Relaxed structures: Cu3Sn with Ni on 6 of 30 Cu sites and Sb on 1 of 10 Sn sites

The cell and atoms relaxed within their starting symmetry. The learned potential PET-MAD chose the sites of any additives.

The crystal (Cu24Ni6SbSn9), relaxed in r2SCAN:
{"group": "Pm", "cell": {"a": 5.455, "b": 4.288, "c": 23.559, "beta": 96.6}, "sites": [["Cu", "1a", 0.0329, 0, 0.0585], ["Cu", "1a", 0.0403, 0, 0.5675], ["Cu", "1a", 0.1349, 0, 0.2649], ["Cu", "1a", 0.2208, 0, 0.9642], ["Cu", "1a", 0.2219, 0, 0.4633], ["Cu", "1a", 0.3408, 0, 0.6591], ["Cu", "1a", 0.3436, 0, 0.1716], ["Cu", "1a", 0.4184, 0, 0.8555], ["Cu", "1a", 0.4241, 0, 0.3706], ["Cu", "1a", 0.6278, 0, 0.7633], ["Cu", "1a", 0.748, 0, 0.9659], ["Cu", "1a", 0.8364, 0, 0.1709], ["Cu", "1b", 0.158, 0.5, 0.8292], ["Cu", "1b", 0.2537, 0.5, 0.028], ["Cu", "1b", 0.3653, 0.5, 0.235], ["Cu", "1b", 0.5732, 0.5, 0.6336], ["Cu", "1b", 0.5735, 0.5, 0.1408], ["Cu", "1b", 0.6614, 0.5, 0.345], ["Cu", "1b", 0.7807, 0.5, 0.0287], ["Cu", "1b", 0.7808, 0.5, 0.5422], ["Cu", "1b", 0.8604, 0.5, 0.737], ["Cu", "1b", 0.873, 0.5, 0.2334], ["Cu", "1b", 0.9688, 0.5, 0.9338], ["Cu", "1b", 0.9692, 0.5, 0.4364], ["Ni", "1a", 0.1264, 0, 0.7625], ["Ni", "1a", 0.5424, 0, 0.5659], ["Ni", "1a", 0.9263, 0, 0.3705], ["Ni", "1b", 0.0737, 0.5, 0.6343], ["Ni", "1b", 0.4669, 0.5, 0.4385], ["Ni", "1b", 0.6584, 0.5, 0.8297], ["Sb", "1a", 0.7213, 0, 0.4671], ["Sn", "1a", 0.5357, 0, 0.0678], ["Sn", "1a", 0.6422, 0, 0.2726], ["Sn", "1a", 0.8441, 0, 0.6641], ["Sn", "1a", 0.9202, 0, 0.8601], ["Sn", "1b", 0.071, 0.5, 0.1326], ["Sn", "1b", 0.1582, 0.5, 0.3385], ["Sn", "1b", 0.2792, 0.5, 0.5373], ["Sn", "1b", 0.3561, 0.5, 0.7324], ["Sn", "1b", 0.4698, 0.5, 0.9277]]}
